Relaxed crystal structures

Nb8W2Mo (C2/m), relaxed in r2SCAN:
{"group": "C2/m", "cell": {"a": 13.438, "b": 4.62, "c": 7.097, "beta": 120.15}, "sites": [["Nb", "4i", 0.0943, 0, 0.4509], ["Nb", "4i", 0.1801, 0, 0.9158], ["Nb", "4i", 0.3639, 0, 0.8147], ["Nb", "4i", 0.4511, 0, 0.2753], ["W", "4i", 0.2739, 0, 0.3649], ["Mo", "2a", 0, 0, 0]]}

TiNb4Mo3 (P4mm), relaxed in r2SCAN:
{"group": "P4mm", "cell": {"a": 3.225, "c": 12.922}, "sites": [["Mo", "1a", 0, 0, 0], ["Ti", "1b", 0.5, 0.5, 0.1251], ["Mo", "1a", 0, 0, 0.2463], ["Nb", "1b", 0.5, 0.5, 0.3674], ["Mo", "1a", 0, 0, 0.4945], ["Nb", "1b", 0.5, 0.5, 0.6149], ["Nb", "1a", 0, 0, 0.7489], ["Nb", "1b", 0.5, 0.5, 0.8828]]}

TiNb4Mo3 (Pmmm), relaxed in revTPSS:
{"group": "Pmmm", "cell": {"a": 3.207, "b": 4.556, "c": 9.076}, "sites": [["Ti", "1a", 0, 0, 0], ["Nb", "1f", 0.5, 0.5, 0], ["Nb", "1h", 0.5, 0.5, 0.5], ["Nb", "2s", 0.5, 0, 0.2565], ["Mo", "1c", 0, 0, 0.5], ["Mo", "2r", 0, 0.5, 0.2463]]}

Nb3Mo3AlSn (R3), relaxed in r2SCAN:
{"group": "R3", "cell": {"a": 7.261, "c": 8.877}, "sites": [["Nb", "9b", 0.0037, 0.7502, 0], ["Mo", "9b", 0.0845, 0.4145, 0.1617], ["Al", "3a", 0, 0, 0.2491], ["Sn", "3a", 0, 0, 0.746]]}

Nb5Mo (P4/mmm), relaxed in r2SCAN:
{"group": "P4/mmm", "cell": {"a": 3.26, "c": 9.9}, "sites": [["Nb", "1a", 0, 0, 0], ["Nb", "2g", 0, 0, 0.3409], ["Nb", "2h", 0.5, 0.5, 0.167], ["Mo", "1d", 0.5, 0.5, 0.5]]}

Nb4MoSb4 (I4/m), relaxed in r2SCAN:
{"group": "I4/m", "cell": {"a": 10.282, "c": 3.618}, "sites": [["Nb", "8h", 0.3155, 0.3795, 0], ["Mo", "2a", 0, 0, 0], ["Sb", "8h", 0.057, 0.2909, 0]]}

TiNb2Mo (Immm), relaxed in r2SCAN:
{"group": "Immm", "cell": {"a": 3.242, "b": 4.602, "c": 9.144}, "sites": [["Ti", "2a", 0, 0, 0], ["Nb", "4j", 0.5, 0, 0.2632], ["Mo", "2c", 0.5, 0.5, 0]]}
